Relaxed structures: amorphous SiO2/HfO2 with an oxide layer of 75% Mo and 25% Lu

Each slab has the added oxide between SiO2 below and HfO2 above. Learned potentials melted, quenched and relaxed it. DFT then relaxed only its middle, for up to 12 steps.

A slab (Hf24Lu2Mo6O117Si24), relaxed in r2SCAN:
173
Lattice="10.5 0 0 0 10.5 0 0 0 30" pbc="T T F"
O 7.487 4.775 5.018
O 4.785 4.361 5.127
O 6.222 2.207 5.29
O 2.153 3.563 5.487
O 9.976 4.324 5.452
O 9.567 6.902 5.483
Si 6.265 3.812 5.576
O 1.538 8.068 5.703
O 0.274 1.742 5.777
Si 8.825 5.439 5.781
O 8.296 1.01 5.944
O 9.984 9.557 5.872
O 6.051 10.086 5.85
Si 0.625 3.317 6.021
Si 3.409 4.463 6.01
O 2.889 5.972 6.032
O 4.306 8.141 6.107
Si 10.488 8.053 6.221
Si 6.728 1.001 6.274
Si 9.77 0.587 6.365
Si 2.859 7.511 6.472
Si 5.507 8.925 6.853
O 6.395 3.799 7.197
O 8.242 5.737 7.268
O 6.797 7.999 7.291
O 3.838 4.085 7.544
O 0.604 3.731 7.576
O 6.477 1.127 7.902
O 0.049 7.833 7.873
O 9.853 0.628 7.972
Si 7.15 6.618 8.085
O 2.609 7.785 8.056
Si 5.287 4.387 8.206
O 4.895 9.647 8.172
O 5.663 5.964 8.273
Si 1.292 8.306 8.781
O 1.651 9.903 8.768
Si 5.366 0.473 8.914
Si 0.351 3.838 9.15
O 3.891 1.188 9.306
Si 9.846 1.138 9.522
O 9.698 2.758 9.485
O 10.456 5.362 9.504
O 7.735 7.059 9.532
O 5.356 3.847 9.726
O 1.668 3.508 10.07
Mo 2.508 0.278 10.188
O 0.993 7.739 10.243
O 6.069 0.19 10.305
O 8.677 0.39 10.351
O 0.696 0.878 10.398
O 7.305 2.499 10.682
O 3.209 9.37 10.74
Si 0.341 6.347 10.754
Si 7.313 0.928 11.036
Si 6.411 3.787 10.981
O 7.319 5.091 11.107
Si 7.894 6.606 11.091
O 9.463 6.624 11.521
Si 1.74 4.007 11.627
O 1.472 5.605 11.642
O 2.476 0.821 12.117
O 3.14 3.551 12.23
O 7.176 7.54 12.188
O 5.685 3.526 12.395
O 0.548 3.347 12.47
O 7.021 0.659 12.584
O 1.272 9.069 13.047
O 8.861 2.288 13.305
Si 4.355 3.536 13.271
Mo 1.867 0.012 13.634
Si 10.336 2.71 13.752
O 4.858 7.603 13.901
Mo 6.522 7.314 14.004
O 0.634 1.29 14.122
O 4.174 4.878 14.183
Mo 7.638 1.165 14.331
O 4.343 2.292 14.306
O 6.741 5.667 14.375
O 3.463 10.42 14.526
O 8.82 10.47 14.793
O 5.965 0.281 14.982
O 10.486 3.594 15.088
O 2.261 7.021 15.135
Si 4.521 0.984 15.277
O 7.114 8.224 15.45
O 7.497 2.397 15.485
O 1.224 9.649 15.662
Mo 3.899 4.679 15.998
O 2.419 3.607 16.072
Mo 2.318 8.268 16.292
Si 0.804 3.486 16.514
O 5.145 3.74 16.572
Lu 9.928 0.128 16.665
O 3.986 8.759 16.654
O 4.36 1.028 16.857
O 4.038 6.124 17.004
Lu 6.108 9.457 16.953
O 0.537 1.952 17.052
O 7.87 0.216 17.381
O 0.585 4.744 17.443
O 1.573 7.664 17.78
O 6.129 7.797 18.638
O 10.146 10.167 18.7
O 2.504 2.589 18.838
O 9.388 7.57 18.813
O 2.484 0.003 18.919
O 5.957 2.426 18.867
O 6.027 5.228 18.941
Hf 0.494 6.184 18.936
O 5.783 10.396 18.911
O 9.181 5.081 19.001
Hf 4.17 1.331 19.081
Hf 7.584 1.262 19.125
O 9.404 2.189 19.069
O 2.547 5.513 19.101
Hf 4.385 6.385 19.098
Hf 0.835 1.377 19.231
Hf 7.708 6.487 19.335
O 4.09 8.032 20.221
Hf 9.617 9.025 20.302
Hf 5.963 3.815 20.448
Hf 2.486 3.948 20.419
O 0.887 7.95 20.355
Hf 5.965 9.1 20.404
Hf 9.397 3.737 20.477
Hf 2.436 9.244 20.471
O 4.195 2.751 20.634
O 7.638 2.714 20.745
O 0.768 2.767 20.696
O 7.715 7.977 20.696
O 7.764 10.463 20.686
O 0.62 5.247 20.788
O 0.733 0.026 20.917
O 4.225 0.036 20.881
O 4.311 5.296 20.872
O 7.648 5.263 20.956
O 2.468 4.124 22.539
O 5.971 4.121 22.537
O 9.465 4.123 22.536
O 2.473 9.374 22.543
O 5.966 9.372 22.537
O 9.467 9.371 22.54
O 2.468 1.401 22.735
O 5.966 1.4 22.736
O 9.468 1.399 22.733
O 5.969 6.649 22.731
O 2.469 6.652 22.734
O 9.469 6.651 22.734
Hf 0.718 0.288 23.024
Hf 4.217 0.287 23.025
Hf 7.716 0.287 23.022
Hf 0.718 5.539 23.021
Hf 4.218 5.537 23.02
Hf 7.717 5.537 23.02
Hf 2.468 2.874 24.124
Hf 5.968 2.874 24.124
Hf 9.467 2.875 24.121
Hf 2.47 8.123 24.126
Hf 5.969 8.124 24.122
Hf 9.469 8.124 24.125
O 0.717 1.729 24.548
O 7.718 1.729 24.546
O 0.715 4.171 24.495
O 4.219 4.169 24.495
O 7.718 4.171 24.498
O 0.719 6.978 24.548
O 4.22 6.976 24.546
O 7.719 6.978 24.546
O 0.717 9.42 24.499
O 4.221 9.419 24.502
O 7.715 9.42 24.496
O 4.216 1.728 24.55

A slab (Hf24Lu2Mo6O117Si24), relaxed in r2SCAN:
173
Lattice="10.5 0 0 0 10.5 0 0 0 30" pbc="T T F"
O 8.751 1.072 5.069
O 0.899 1.515 5.185
O 9.747 3.645 5.276
O 7.981 8.925 5.346
O 6.188 0.344 5.546
O 3.649 1.097 5.6
O 9.071 6.394 5.553
Si 9.928 2.061 5.656
Si 7.746 10.481 5.786
O 7.373 4.471 5.925
Si 8.949 4.845 6.058
Si 2.13 1.106 6.184
Si 8.864 7.868 6.228
O 10.311 8.581 6.307
Si 5.07 1.144 6.399
O 5.533 2.681 6.565
O 1.906 10.106 6.761
Si 6.373 3.944 7.075
O 9.815 1.931 7.285
O 2.064 2.247 7.317
O 8.029 0.079 7.392
O 5.334 5.141 7.416
Si 0.784 9.171 7.444
O 9.45 4.824 7.615
O 8.181 7.773 7.713
O 4.922 0.519 7.899
O 1.421 7.861 8.129
Si 9.256 0.728 8.224
O 7.304 3.575 8.369
O 10.433 10.126 8.456
O 3.167 4.187 8.566
Si 4.35 5.271 8.685
Si 2.384 2.801 8.781
O 3.718 6.763 8.764
Si 8.527 4.508 8.921
Si 2.288 7.241 9.316
Si 7.968 7.474 9.297
Si 4.614 0.878 9.469
O 7.934 5.889 9.466
O 8.73 1.218 9.65
O 3.303 1.783 9.578
O 1.067 3.001 9.638
O 5.255 4.881 9.942
O 6.573 7.926 10.039
O 1.561 6.034 10.111
O 9.288 3.926 10.198
O 9.156 8.128 10.222
O 5.793 1.653 10.262
O 2.578 8.341 10.42
O 4.271 10.147 10.42
Si 0.138 3.361 10.89
Si 8.852 1.255 11.268
Si 3.602 9.088 11.406
Si 5.037 4.917 11.53
Si 1.923 5.552 11.633
Si 6.286 7.625 11.644
O 10.203 2.03 11.688
Si 6.034 2.056 11.822
O 3.448 5.051 11.776
Si 9.042 8.681 11.759
O 8.869 10.264 11.81
O 0.836 4.396 11.914
O 7.625 1.997 12
O 4.89 8.348 12.041
O 5.999 6.089 12.053
O 5.5 3.534 12.185
O 7.67 8.06 12.397
O 10.397 8.423 12.601
O 2.533 9.369 12.625
O 1.85 6.766 12.669
O 2.486 2.112 12.809
O 5.229 1.162 12.93
Si 1.424 8.248 13.104
Mo 3.701 1.776 13.931
O 5.77 7.205 14.724
O 1.497 8.249 14.732
O 1.013 5.422 15.046
O 3.135 0.58 15.091
O 3.792 3.101 15.102
O 0.03 2.753 15.257
O 6.816 3.591 15.492
O 3.486 6.92 16.057
O 10.069 7.297 16.062
Mo 0.396 4.197 16.182
Mo 1.742 7.114 16.216
Mo 5.439 7.155 16.369
O 8.357 1.534 16.472
O 7.471 7.245 16.714
O 5.496 1.526 16.788
Mo 6.951 2.532 16.789
Lu 10.455 1.134 16.873
Lu 3.333 1.825 17.007
O 9.364 4.537 17.068
O 5.449 5.546 17.17
O 5.377 8.754 17.209
O 1.444 3.1 17.306
Mo 8.998 7.825 17.297
O 9.216 9.631 17.292
O 1.402 5.632 17.438
O 1.778 0.358 17.492
O 1.651 8.243 17.485
O 7.047 3.517 18.43
O 3.732 3.411 18.711
O 9.631 6.825 18.725
O 3.899 0.751 18.92
O 10.106 1.325 18.953
O 7.369 8.691 19
O 7.091 0.756 19.083
O 3.651 5.981 19.115
O 3.671 8.737 19.124
Hf 5.484 9.744 19.148
Hf 2.06 4.615 19.172
Hf 5.333 4.815 19.2
Hf 8.743 4.777 19.154
O 7.066 5.963 19.189
Hf 2.042 9.871 19.231
O 0.106 4.116 19.436
O 0.139 9.159 19.407
Hf 8.85 10.07 19.493
Hf 3.705 1.993 20.49
O 5.423 3.181 20.547
O 8.609 3.257 20.527
Hf 7.032 1.998 20.643
Hf 0.018 2.394 20.6
O 1.984 3.07 20.57
Hf 3.634 7.325 20.621
Hf 7.194 7.332 20.653
Hf 0.081 7.518 20.7
O 5.47 8.387 20.671
O 1.755 5.865 20.849
O 1.913 8.33 20.841
O 1.947 0.625 20.856
O 5.363 0.615 20.992
O 5.343 5.891 21.003
O 8.945 5.931 20.972
O 8.838 8.501 20.96
O 8.864 0.809 21.074
O 0.122 4.173 22.606
O 3.614 4.166 22.603
O 7.115 4.167 22.601
O 0.114 9.423 22.601
O 3.615 9.418 22.599
O 7.119 9.416 22.599
O 3.616 1.444 22.796
O 7.119 1.443 22.795
O 0.117 1.451 22.792
O 0.118 6.699 22.795
O 3.617 6.693 22.798
O 7.118 6.693 22.796
Hf 1.865 0.332 23.081
Hf 5.366 0.33 23.083
Hf 8.869 0.331 23.085
Hf 1.867 5.58 23.09
Hf 5.367 5.58 23.087
Hf 8.869 5.582 23.085
Hf 0.118 2.917 24.187
Hf 3.616 2.915 24.187
Hf 7.118 2.915 24.185
Hf 0.118 8.169 24.185
Hf 3.618 8.166 24.183
Hf 7.119 8.166 24.184
O 1.865 1.767 24.611
O 5.367 1.767 24.609
O 8.869 1.768 24.613
O 1.867 4.21 24.566
O 5.365 4.208 24.559
O 8.864 4.209 24.557
O 1.867 7.02 24.614
O 5.368 7.018 24.61
O 8.869 7.018 24.612
O 1.865 9.461 24.554
O 5.367 9.459 24.556
O 8.865 9.46 24.56

A slab (Hf24Lu2Mo6O117Si24), relaxed in r2SCAN:
173
Lattice="10.5 0 0 0 10.5 0 0 0 31" pbc="T T F"
O 8.5 3.417 5.168
O 6.526 1.433 5.687
Si 7.221 2.867 6.088
O 3.839 0.305 6.256
O 5.876 3.805 6.301
Si 9.366 3.855 6.558
Si 5.399 0.698 6.653
O 9.153 5.465 6.71
O 0.466 3.497 6.778
O 6.089 9.77 6.921
O 1.533 9.385 7.108
Si 2.679 0.043 7.404
O 8.234 2.994 7.44
O 3.312 3.668 7.401
O 7.688 7.738 7.498
O 1.906 1.447 7.636
Si 4.943 3.433 7.612
Si 1.785 3.06 7.703
O 5.182 1.82 7.843
Si 8.811 6.591 7.831
O 10.291 7.312 8.023
Si 6.584 8.789 8.088
Si 1.046 8.331 8.286
O 2.461 7.602 8.73
O 5.242 8.067 8.711
O 5.672 4.279 8.791
O 3.459 9.999 8.75
O 8.081 5.749 9.028
O 7.314 9.8 9.137
O 1.367 3.552 9.199
Si 3.756 8.474 9.282
O 0.505 9.265 9.5
Si 6.816 4.974 9.684
O 5.937 5.977 10.608
O 7.414 3.807 10.657
Si 7.506 9.677 10.749
Si 1.292 3.366 10.793
O 3.88 8.479 10.887
Si 10.399 8.757 10.912
O 0.518 1.948 11.042
O 8.78 8.662 10.974
O 0.446 7.269 11.209
O 8.095 0.586 11.354
O 5.386 2.257 11.523
O 2.779 3.131 11.457
O 0.567 4.626 11.514
O 6.142 9.271 11.463
Si 6.631 3.229 11.944
O 0.481 9.859 11.953
Si 5.847 5.907 12.215
O 4.105 0.172 12.309
Si 0.611 0.915 12.279
Si 0.506 6.068 12.29
Si 4.647 9.062 12.32
Mo 3.81 1.911 12.48
O 4.449 6.422 12.747
O 7.17 6.65 12.703
O 5.92 4.4 12.771
Si 8.266 1.082 12.884
O 7.66 2.56 12.97
O 1.849 1.335 13.241
O 1.843 6.23 13.164
O 3.261 8.563 13.235
O 9.852 1.242 13.292
O 9.711 6.201 13.253
Si 3.188 7.01 13.569
O 5.601 8.886 13.793
O 7.569 0.137 13.924
Si 8.279 6.655 13.857
O 4.214 2.417 14.016
O 8.187 8.15 14.452
Si 6.974 9.272 14.558
O 7.854 5.562 14.994
Lu 0.69 1.808 15.158
O 3.395 6.677 15.168
O 9.241 2.903 15.515
O 1.308 3.744 15.504
O 6.619 3.588 16.127
O 6.812 9.609 16.123
O 10.472 10.44 16.118
Mo 8.487 4.281 16.226
O 10.02 5.479 16.331
O 3.752 4.031 16.366
O 3.446 9.25 16.482
Mo 3.889 7.562 16.713
O 2.32 1.854 16.808
Si 2.192 3.507 16.807
O 5.628 7.35 17.053
Mo 5.233 3.59 17.262
O 0.545 7.901 17.436
Mo 9.946 6.653 17.733
O 8.3 7.277 17.681
Mo 10.316 0.219 17.846
O 10.184 1.906 17.831
Lu 3.486 0.344 17.93
Hf 6.904 8.812 17.919
O 4.982 2.015 17.954
O 8.404 4.239 17.965
O 3.082 6.935 18.066
O 1.866 4.197 18.206
O 8.702 9.983 18.395
O 5.32 4.791 18.5
O 1.472 10.204 18.495
O 5.225 9.641 18.577
O 10.18 5.805 19.297
O 3.432 0.167 20.143
O 7.12 8.607 20.085
Hf 1.641 4.502 20.243
O 7.067 5.908 20.16
O 10.37 0.693 20.275
O 10.408 3.468 20.311
O 10.395 8.651 20.282
O 7.032 0.638 20.377
O 6.999 3.397 20.365
O 3.548 3.66 20.39
Hf 8.649 4.674 20.475
Hf 5.387 10.007 20.642
Hf 5.41 4.729 20.686
Hf 1.533 10.021 20.674
Hf 8.724 9.97 20.707
O 1.489 6.181 21.163
O 8.928 6.181 21.8
Hf 6.974 7.296 21.774
O 1.749 1.072 21.94
O 5.128 1.058 21.939
Hf 6.999 2.065 21.884
Hf 10.433 2.15 21.861
Hf 3.465 2.229 21.896
O 5.316 6.189 21.913
Hf 0.101 7.397 21.853
O 8.756 0.96 22.157
O 1.704 3.535 22.2
O 8.722 3.506 22.248
O 5.555 8.831 22.183
O 5.284 3.483 22.312
O 8.702 8.723 22.285
O 1.579 8.84 22.253
O 0.006 2.361 23.947
O 3.503 2.353 23.948
O 0.004 7.611 23.947
O 3.505 7.605 23.939
O 7.005 7.609 23.944
O 7 2.357 23.951
O 0.003 4.888 24.145
O 3.504 4.879 24.135
O 7.006 4.884 24.138
O 0.006 10.137 24.134
O 3.506 10.132 24.142
O 7.006 10.136 24.136
Hf 1.751 3.769 24.43
Hf 5.254 3.764 24.429
Hf 8.755 3.771 24.432
Hf 1.755 9.019 24.425
Hf 5.256 9.018 24.426
Hf 8.756 9.02 24.426
Hf 0.006 1.104 25.528
Hf 3.505 1.102 25.532
Hf 7.006 1.102 25.532
Hf 0.005 6.358 25.532
Hf 3.506 6.353 25.523
Hf 7.006 6.355 25.527
O 1.751 2.396 25.904
O 5.25 2.397 25.908
O 8.757 2.396 25.902
O 5.255 5.206 25.949
O 1.757 7.648 25.898
O 5.254 7.647 25.897
O 8.754 7.649 25.9
O 1.757 5.207 25.956
O 8.753 5.208 25.96
O 1.754 10.454 25.954
O 5.258 10.455 25.953
O 8.756 10.454 25.954

A slab (Hf24Lu2Mo6O117Si24), relaxed in r2SCAN:
173
Lattice="10.5 0 0 0 10.5 0 0 0 30" pbc="T T F"
O 1.021 2.878 5.148
O 8.848 3.365 5.127
O 9.662 0.844 5.278
O 3.728 3.622 5.313
O 1.872 5.429 5.334
O 8.934 8.699 5.275
O 8.555 5.945 5.357
O 5.6 1.878 5.616
O 6.349 4.383 5.609
Si 10.038 2.383 5.667
Si 2.183 3.877 5.743
Si 7.954 4.515 5.874
O 3.03 7.819 5.962
Si 8.817 10.15 6.01
Si 5.149 3.364 6.061
Si 9.135 7.288 6.076
O 4.617 9.996 6.13
O 7.244 10.468 6.126
Si 1.817 6.752 6.29
O 0.26 7.228 6.254
Si 5.798 0.552 6.506
Si 4.233 8.568 6.796
O 5.679 7.827 6.992
O 10.024 2.492 7.295
O 2.139 3.711 7.364
O 8.223 7.359 7.435
O 8.171 4.303 7.489
O 9.385 9.998 7.511
O 4.959 3.397 7.689
O 2.187 6.271 7.801
O 5.723 0.973 8.088
Si 9.48 3.697 8.237
Si 6.803 7.678 8.161
O 0.044 4.913 8.34
O 3.749 8.803 8.311
O 1.15 9.013 8.308
Si 1.66 4.864 8.396
Si 10.202 9.527 8.792
Si 5.245 2.325 8.852
O 6.294 6.491 9.143
O 6.99 8.971 9.143
Si 2.455 9.021 9.292
O 3.793 2.147 9.46
O 9.226 3.085 9.704
O 9.456 8.379 9.686
O 10.346 0.29 9.787
O 2.14 4.579 9.892
O 2.564 10.458 9.987
O 6.251 2.807 10.056
Si 8.03 8.754 10.392
Si 3.158 1.287 10.649
O 2.042 8.071 10.598
Si 6.163 6.646 10.749
O 1.998 2.259 11.24
Si 9.865 0.136 11.327
Si 9.508 3.053 11.306
Si 1.811 3.881 11.332
O 7.433 7.539 11.27
O 8.326 10.064 11.283
O 6.327 5.141 11.36
Si 6.561 3.538 11.472
O 4.796 7.038 11.454
O 4.247 0.937 11.745
O 0.212 4.073 11.662
O 9.851 1.603 11.943
O 8.077 3.389 11.975
Si 1.583 8.552 12.094
O 0.337 9.591 12.101
O 2.813 4.524 12.394
O 5.539 3.274 12.71
O 2.851 9.344 12.769
Lu 4.567 5.463 12.857
O 1.293 7.389 13.226
Lu 4.618 1.602 13.596
Si 3.839 8.854 13.918
O 7.944 9.796 13.974
O 5.054 9.901 14.02
O 1.251 2.453 14.117
O 4.026 7.228 14.083
O 9.166 4.987 14.57
O 6.392 5.24 14.701
Hf 1.984 6.971 15.019
O 6.201 1.334 15.176
O 2.763 5.159 15.193
Mo 6.841 9.979 15.211
O 2.995 8.859 15.411
O 3.525 1.969 15.558
O 6.26 8.298 15.662
Mo 1.628 2.343 15.756
O 0.314 6.422 16.138
Mo 9.629 5.057 16.168
O 1.025 0.871 16.3
O 0.157 3.608 16.352
Mo 6.647 5.134 16.384
O 5.265 3.788 16.733
O 7.88 10.307 16.652
O 7.939 3.8 16.795
Hf 4.545 8.309 16.766
Hf 5.123 1.64 16.921
O 5.279 6.302 16.931
O 8.072 6.312 16.872
Hf 3.592 4.981 16.972
O 5.051 10.194 16.981
O 2.822 6.955 17.221
O 2.377 3.417 17.459
O 10.122 9.76 18.102
O 6.67 1.662 18.346
Hf 8.061 0.026 18.637
O 4.129 1.731 18.747
O 9.425 4.939 18.696
O 6.696 5.048 18.745
O 4.46 8.281 18.801
O 9.173 1.651 18.894
O 7.405 8.5 18.891
Hf 8.008 3.233 18.985
O 3.658 5.059 19.049
Hf 7.942 6.633 19.157
Hf 2.763 7.16 19.332
Hf 2.595 2.879 19.384
O 1.468 1.185 19.497
O 1.035 6.141 19.539
Mo 0.459 10.19 19.561
O 1.637 8.847 19.757
O 6.765 10.459 20.296
Hf 5.394 1.474 20.363
O 6.504 3.241 20.436
Hf 5.315 5 20.366
Mo 10.399 4.994 20.398
Hf 5.66 8.714 20.412
O 1.213 3.791 20.54
O 6.473 6.747 20.549
O 9.551 10.154 20.636
O 9.1 3.657 20.742
O 3.996 3.225 20.843
O 9.225 6.543 20.758
O 4.296 10.259 20.84
O 3.943 6.795 20.872
O 10.496 1.548 22.465
O 5.249 1.55 22.485
O 5.247 5.049 22.484
O 10.496 5.043 22.469
O 5.249 8.544 22.483
O 10.497 8.548 22.467
O 2.721 1.547 22.672
O 7.968 1.544 22.669
O 2.722 5.043 22.675
O 7.967 5.045 22.662
O 2.723 8.548 22.674
O 7.968 8.544 22.659
Hf 9.085 3.295 22.947
Hf 9.087 6.794 22.947
Hf 9.085 10.294 22.946
Hf 3.839 3.294 22.97
Hf 3.839 6.796 22.967
Hf 3.837 10.297 22.966
Hf 1.244 1.544 24.055
Hf 6.503 1.543 24.066
Hf 1.248 5.042 24.057
Hf 6.504 5.044 24.064
Hf 1.248 8.545 24.055
Hf 6.505 8.542 24.062
O 5.209 3.299 24.444
O 10.454 3.294 24.422
O 5.208 6.796 24.443
O 10.455 6.795 24.421
O 5.208 10.297 24.439
O 10.452 10.3 24.421
O 2.396 3.292 24.491
O 7.652 3.295 24.48
O 2.394 6.795 24.484
O 7.653 6.794 24.478
O 2.393 10.295 24.488
O 7.652 10.289 24.48

A slab (Hf24Lu2Mo6O117Si24), relaxed in r2SCAN:
173
Lattice="10.5 0 0 0 10.5 0 0 0 31" pbc="T T F"
O 0.058 4.29 5.439
O 0.013 8.662 5.431
O 9.067 2.102 5.547
O 8.322 10.027 5.509
O 1.52 6.485 5.681
O 8.272 7.332 5.704
O 6.614 1.457 5.828
O 2.605 4.09 5.804
O 2.578 8.879 5.77
O 8.034 4.657 5.901
Si 9.26 3.594 6.107
Si 9.034 8.709 6.08
Si 8.101 0.973 6.183
Si 1.323 4.971 6.178
Si 1.286 8.006 6.159
O 4.821 10.1 6.194
O 4.25 2.17 6.288
O 4.728 7.453 6.325
O 4.949 4.838 6.626
Si 3.943 8.838 6.62
Si 5.319 1.043 6.684
Si 3.852 3.66 6.716
Si 8.076 6.075 6.708
Si 5.199 6.271 7.33
O 6.773 6.34 7.592
O 9.481 3.463 7.725
O 9.126 8.83 7.705
O 8.233 0.871 7.806
O 1.112 4.947 7.806
O 9.29 6.03 7.789
O 1.049 8.034 7.771
O 3.565 8.89 8.2
O 5.707 0.946 8.274
O 3.523 3.583 8.276
Si 10.117 4.784 8.429
Si 10.39 8.672 8.707
O 4.507 6.543 8.778
Si 7.152 0.854 9.025
O 1.491 1.993 9.053
O 0.353 10.128 9.321
Si 3.741 7.801 9.402
Si 2.701 3.017 9.532
Si 0.499 1.097 9.99
O 7.122 2.155 10.013
O 9.887 4.76 9.996
O 10.152 7.739 9.999
O 7.374 10.052 9.99
O 9.563 1.79 10.156
O 2.559 7.044 10.224
O 2.151 4.316 10.32
O 4.718 8.53 10.486
O 3.692 2.225 10.56
O 7.446 5.814 10.854
Si 2.874 5.591 11.023
Si 8.321 2.179 11.114
Si 8.833 5.111 11.187
O 4.452 5.381 11.209
O 1.052 1.137 11.511
Si 10.009 7.757 11.619
Si 7.679 9.89 11.595
O 8.52 3.612 11.835
O 8.837 8.839 11.925
O 4.261 0.18 12.044
Lu 5.918 6.47 12.037
Si 4.761 9.182 11.978
O 8.016 0.903 12.128
Si 3.958 1.767 12.074
O 9.647 6.228 12.096
O 6.377 9.133 12.288
O 2.253 5.734 12.49
O 0.804 8.255 12.452
O 5.203 2.571 12.794
O 4.076 8.053 12.908
Si 1.173 1.729 13.031
O 2.77 2.006 13.121
O 0.52 3.204 13.414
Hf 2.148 7.379 13.537
O 6.086 5.212 13.766
O 0.61 0.647 14.027
Mo 5.187 3.763 14.244
O 3.625 4.255 14.606
O 8.98 4.784 14.591
Mo 0.132 4.52 14.711
O 0.92 6.131 14.658
O 2.341 8.457 15.253
O 9.342 9.413 15.517
O 5.808 2.925 15.698
Lu 0.981 10.078 15.701
O 7.354 7.217 15.955
O 2.607 0.954 16.149
O 7.311 0.451 16.232
O 0.387 3.983 16.374
O 3.455 6.397 16.809
Mo 8.666 10.053 16.971
O 0.757 8.227 17.106
Mo 2.686 7.859 17.184
Hf 6.76 2.125 17.385
O 8.404 3.103 17.374
O 3.772 9.172 17.371
O 10.158 0.437 17.499
Mo 7.205 6.896 17.603
O 6.188 5.385 17.654
Mo 3.306 1.122 17.76
O 5.081 0.766 17.973
O 8.979 6.102 17.986
O 3.276 2.775 18.104
O 6.133 8.233 18.141
O 8.65 8.584 18.067
Hf 9.868 4.078 18.287
O 7.513 0.71 18.754
Hf 10.433 7.454 18.764
O 2.202 0.239 18.911
O 0.513 2.663 18.969
O 0.678 5.553 19.103
O 2.17 7.63 19.093
O 6.223 2.923 19.184
Hf 5.872 9.862 19.516
Hf 0.328 0.879 19.623
Hf 5.788 4.83 19.587
O 3.995 5.358 19.893
O 7.096 6.266 19.925
O 0.208 9.215 19.897
O 8.836 3.878 20.139
O 4.16 9.29 20.231
Hf 2.191 5.752 20.424
O 7.261 8.852 20.454
Hf 7.538 2.008 20.611
O 9.129 0.657 20.688
O 9.519 7.225 20.718
Hf 2.338 9.194 20.82
O 6.096 0.711 21.117
Hf 8.458 5.592 21.18
Hf 8.927 9.155 21.174
O 1.385 0.513 21.3
O 6.649 4.193 21.492
O 1.706 4.294 21.546
O 1.781 7.324 21.703
O 7.772 1.806 22.621
O 10.404 2.159 22.835
O 10.033 5.427 22.832
O 2.783 9.656 22.777
O 7.862 6.504 22.96
O 8.034 9.335 23.016
O 4.445 5.718 23.077
O 5.349 9.092 23.158
Hf 0.952 3.887 23.322
Hf 5.937 4.2 23.343
Hf 6.379 0.438 23.425
Hf 1.238 0.542 23.358
O 5.242 2.278 23.498
Hf 0.844 7.149 23.579
O 0.386 9.118 23.694
O 2.265 2.438 23.849
Hf 6.516 7.622 24.105
Hf 8.936 2.123 24.268
O 1.88 5.344 24.328
O 7.57 3.618 24.39
Hf 8.725 5.431 24.485
Hf 3.724 9.258 24.561
Hf 9.109 9.402 24.727
O 6.447 5.694 24.792
O 2.428 7.672 24.787
O 7.759 0.58 24.933
O 10.257 0.674 24.878
Hf 3.851 2.029 24.931
O 10.032 3.811 24.911
Hf 3.735 5.931 24.892
O 9.808 7.091 24.971
O 2.529 0.32 25.091
O 5.043 0.339 25.051
O 4.813 7.644 25.324
O 4.182 3.979 25.406
O 7.575 8.38 25.498
